Relaxed crystal structures

Na3Sr2TaO6 (C2/m), relaxed in HSE06:
{"group": "C2/m", "cell": {"a": 5.971, "b": 10.502, "c": 5.824, "beta": 109.48}, "sites": [["Na", "2a", 0, 0, 0], ["Na", "4g", 0, 0.3553, 0], ["Sr", "4h", 0, 0.1683, 0.5], ["Ta", "2d", 0, 0.5, 0.5], ["O", "4i", 0.2855, 0, 0.7029], ["O", "8j", 0.2051, 0.3632, 0.7128]]}

Sr2LuTaO6 (P21/c), relaxed in HSE06:
{"group": "P2_1/n", "cell": {"a": 5.772, "b": 5.832, "c": 8.188, "beta": 90.15}, "sites": [["Sr", "4e", 0.5073, 0.5327, 0.2503], ["Lu", "2c", 0, 0.5, 0], ["Ta", "2b", 0.5, 0, 0], ["O", "4e", 0.2272, 0.2015, -0.0384], ["O", "4e", 0.3006, 0.7265, -0.0414], ["O", "4e", 0.4245, -0.0206, 0.2366]]}

Sr2LuTa3O11 (R-3c), relaxed in HSE06:
{"group": "R-3c", "cell": {"a": 6.353, "c": 36.813}, "sites": [["Sr", "12c", 0, 0, 0.3237], ["Lu", "6b", 0, 0, 0], ["Ta", "18e", 0.3615, 0, 0.25], ["O", "36f", 0.3878, 0.0124, 0.3026], ["O", "18e", 0.7596, 0, 0.25], ["O", "12c", 0, 0, 0.0848]]}

SrTa4O11 (P6322), relaxed in HSE06:
{"group": "P6_322", "cell": {"a": 6.252, "c": 12.338}, "sites": [["Sr", "2d", "2/3", "1/3", 0.25], ["Ta", "2c", "1/3", "2/3", 0.25], ["Ta", "6g", 0.3566, 0, 0], ["O", "12i", 0.372, 0.9375, 0.1541], ["O", "6g", 0.7549, 0, 0], ["O", "4f", "1/3", "2/3", -0.0343]]}

Sr2LuTa3O11 (P63/m), relaxed in HSE06:
{"group": "P6_3/m", "cell": {"a": 6.358, "c": 12.235}, "sites": [["Sr", "4f", "1/3", "2/3", 0.47], ["Lu", "2b", 0, 0, 0], ["Ta", "6h", 0.6941, 0.6648, 0.25], ["O", "12i", 0.7206, 0.678, 0.408], ["O", "6h", 0.0918, 0.6641, 0.25], ["O", "2a", 0, 0, 0.25], ["O", "2d", "2/3", "1/3", 0.25]]}

Sr2InTa3O11 (P63/m), relaxed in HSE06:
{"group": "P6_3/m", "cell": {"a": 6.318, "c": 12.238}, "sites": [["Sr", "4f", "1/3", "2/3", 0.4684], ["In", "2b", 0, 0, 0], ["Ta", "6h", 0.6992, 0.6669, 0.25], ["O", "12i", 0.7276, 0.6834, 0.4083], ["O", "6h", 0.0894, 0.6629, 0.25], ["O", "2a", 0, 0, 0.25], ["O", "2d", "2/3", "1/3", 0.25]]}

Sr2LuTa3O11 (P21/m), relaxed in HSE06:
{"group": "P2_1/m", "cell": {"a": 6.461, "b": 12.208, "c": 6.248, "beta": 119.1}, "sites": [["Sr", "4f", 0.1664, 0.5277, 0.3322], ["Lu", "2b", 0.5, 0, 0], ["Ta", "2e", 0.1848, 0.25, 0.6775], ["Ta", "2e", 0.4777, 0.25, 0.3244], ["Ta", "2e", 0.8351, 0.25, 0.0521], ["O", "2e", 0.0577, 0.25, 0.8994], ["O", "2e", 0.1714, 0.25, 0.3386], ["O", "2e", 0.4971, 0.25, 0.0007], ["O", "2e", 0.612, 0.25, 0.6702], ["O", "2e", 0.8363, 0.25, 0.407], ["O", "4f", 0.1809, 0.5913, 0.958], ["O", "4f", 0.22, 0.0924, 0.6805], ["O", "4f", 0.4622, 0.092, 0.2859]]}

Sr2Hf2Ta2O11 (P21/m), relaxed in HSE06:
{"group": "P2_1/m", "cell": {"a": 6.507, "b": 12.172, "c": 6.305, "beta": 120.63}, "sites": [["Sr", "4f", 0.1646, 0.5321, 0.329], ["Hf", "2b", 0.5, 0, 0], ["Ta", "2e", 0.1905, 0.25, 0.6776], ["Ta", "2e", 0.4654, 0.25, 0.3064], ["Hf", "2e", 0.8362, 0.25, 0.048], ["O", "2e", 0.0895, 0.25, 0.9236], ["O", "2e", 0.1842, 0.25, 0.3512], ["O", "2e", 0.4978, 0.25, 0], ["O", "2e", 0.6173, 0.25, 0.6575], ["O", "2e", 0.846, 0.25, 0.4269], ["O", "4f", 0.1983, 0.5811, 0.9608], ["O", "4f", 0.2362, 0.0898, 0.6929], ["O", "4f", 0.469, 0.0894, 0.2709]]}

Sr2Hf2Ta2O11 (P-1), relaxed in HSE06:
{"group": "P-1", "cell": {"a": 6.454, "b": 6.281, "c": 12.831, "alpha": 104.31, "beta": 75.39, "gamma": 119.9}, "sites": [["Sr", "2i", 0.3292, 0.6773, 0.0181], ["Sr", "2i", 0.1693, 0.8285, 0.4813], ["Hf", "1a", 0, 0, 0], ["Hf", "1h", 0.5, 0.5, 0.5], ["Hf", "2i", 0.2504, 0.1298, 0.2499], ["Ta", "2i", 0.6039, 0.7604, 0.25], ["Ta", "2i", 0.8874, 0.3984, 0.2502], ["O", "2i", 0.4948, -0.0104, 0.2458], ["O", "2i", 0.0216, 0.7457, 0.2542], ["O", "2i", 0.251, 0.5004, 0.2508], ["O", "2i", 0.9002, 0.0889, 0.2733], ["O", "2i", 0.6035, 0.4212, 0.2261], ["O", "2i", 0.708, 0.7351, 0.091], ["O", "2i", 0.9478, 0.3012, 0.0915], ["O", "2i", 0.2638, 0.0538, 0.0828], ["O", "2i", 0.5545, 0.7636, 0.4083], ["O", "2i", 0.7875, 0.4321, 0.4093], ["O", "2i", 0.2348, 0.2052, 0.4173]]}

Sr5Ta4O15 (P-3c1), relaxed in HSE06:
{"group": "P-3c1", "cell": {"a": 5.657, "c": 23.113}, "sites": [["Sr", "2a", 0, 0, 0.25], ["Sr", "4d", "1/3", "2/3", 0.1397], ["Sr", "4d", "1/3", "2/3", 0.4733], ["Ta", "4c", 0, 0, 0.4069], ["Ta", "4d", "1/3", "2/3", 0.3019], ["O", "6f", 0.5428, 0, 0.25], ["O", "12g", 0.1189, 0.3307, 0.3448], ["O", "12g", 0.9041, 0.6703, 0.443]]}

Sr3Pb2Ta4O15 (P-3c1), relaxed in HSE06:
{"group": "P-3c1", "cell": {"a": 5.671, "c": 23.068}, "sites": [["Sr", "2a", 0, 0, 0.25], ["Pb", "4d", "1/3", "2/3", 0.133], ["Sr", "4d", "1/3", "2/3", 0.4698], ["Ta", "4c", 0, 0, 0.4056], ["Ta", "4d", "1/3", "2/3", 0.3006], ["O", "6f", 0.5339, 0, 0.25], ["O", "12g", 0.1337, 0.3313, 0.3461], ["O", "12g", 0.8922, 0.6692, 0.4442]]}

TlSr2Ta3O11 (P63/m), relaxed in HSE06:
{"group": "P6_3/m", "cell": {"a": 6.333, "c": 12.386}, "sites": [["Sr", "4f", "1/3", "2/3", 0.4679], ["Tl", "2b", 0, 0, 0], ["Ta", "6h", 0.698, 0.6661, 0.25], ["O", "12i", 0.7189, 0.6735, 0.4068], ["O", "6h", 0.0898, 0.6644, 0.25], ["O", "2a", 0, 0, 0.25], ["O", "2d", "2/3", "1/3", 0.25]]}

Sr2Hf2Ta2O11 (P21/c), relaxed in HSE06:
{"group": "P2_1/c", "cell": {"a": 11.134, "b": 6.294, "c": 14.396, "beta": 121.39}, "sites": [["Sr", "4e", 0.0866, 0.2466, 0.0086], ["Sr", "4e", 0.3991, 0.2468, 0.4737], ["Hf", "4e", 0.252, 0.6282, 0.7525], ["Hf", "4e", 0.2557, 0.7469, 0.5061], ["Ta", "4e", 0.0566, 0.0655, 0.7492], ["Ta", "4e", 0.4192, 0.0826, 0.75], ["O", "4e", 0.0592, 0.7484, 0.2145], ["O", "4e", 0.0604, 0.5976, 0.9103], ["O", "4e", 0.1122, 0.122, 0.2523], ["O", "4e", 0.163, 0.6181, 0.585], ["O", "4e", 0.1781, 0.0235, 0.9074], ["O", "4e", 0.2446, -0.0026, 0.7504], ["O", "4e", 0.3205, 0.0393, 0.5912], ["O", "4e", 0.3428, 0.636, 0.9191], ["O", "4e", 0.3618, 0.1448, 0.2635], ["O", "4e", 0.4359, 0.7474, 0.265], ["O", "4e", 0.4439, 0.5743, 0.5918]]}

Sr2Ta2O7 (Cmc21), relaxed in PBEsol:
{"group": "Cmc2_1", "cell": {"a": 3.948, "b": 27.233, "c": 5.676}, "sites": [["Sr", "4a", 0, 0.2856, 0.7658], ["Sr", "4a", 0, 0.4464, 0.25], ["Ta", "4a", 0, 0.8404, 0.2582], ["Ta", "4a", 0, 0.9452, 0.7535], ["O", "4a", 0, 0.9974, 0.0138], ["O", "4a", 0, 0.8983, 1.0003], ["O", "4a", 0, 0.9032, 0.4826], ["O", "4a", 0, 0.795, 0.5041], ["O", "4a", 0, 0.7919, 0.025], ["O", "4a", 0, 0.4533, 0.7512], ["O", "4a", 0, 0.3508, 0.2536]]}

Sr2Hf2Ta2O11 (P21/c), relaxed in HSE06:
{"group": "P2_1/c", "cell": {"a": 10.842, "b": 6.461, "c": 14.262, "beta": 120.38}, "sites": [["Sr", "4e", 0.0948, 0.2462, 0.0144], ["Sr", "4e", 0.4004, 0.2487, 0.4751], ["Hf", "4e", 0.0657, 0.0644, 0.2491], ["Hf", "4e", 0.2496, 0.7456, 0.0002], ["Ta", "4e", 0.2494, 0.5996, 0.2505], ["Ta", "4e", 0.4339, 0.058, 0.2488], ["O", "4e", 0.0598, 0.5968, 0.4175], ["O", "4e", 0.0727, 0.7496, 0.2234], ["O", "4e", 0.1356, 0.1238, 0.757], ["O", "4e", 0.1657, 0.6243, 0.0922], ["O", "4e", 0.1816, 0.0271, 0.4156], ["O", "4e", 0.258, 0.0272, 0.2489], ["O", "4e", 0.3301, 0.0273, 0.0891], ["O", "4e", 0.3392, 0.6378, 0.4095], ["O", "4e", 0.3807, 0.1227, 0.7502], ["O", "4e", 0.429, 0.7482, 0.2708], ["O", "4e", 0.4451, 0.5868, 0.0919]]}

Sr2Hf2Ta2O11 (C2/c), relaxed in HSE06:
{"group": "C2/c", "cell": {"a": 10.92, "b": 6.307, "c": 13.001, "beta": 106.52}, "sites": [["Sr", "8f", 0.0811, 0.2487, 0.4908], ["Hf", "8f", 0.1847, 0.0603, 0.2496], ["Ta", "4c", 0.25, 0.25, 0], ["Ta", "4e", 0, 0.6203, 0.25], ["O", "4e", 0, 0.9779, 0.25], ["O", "8f", 0.0849, 0.3691, 0.9094], ["O", "8f", 0.122, 0.3795, 0.2525], ["O", "8f", 0.1471, 0.111, 0.0841], ["O", "8f", 0.1495, 0.2561, 0.705], ["O", "8f", 0.2302, 0.0159, 0.4171]]}
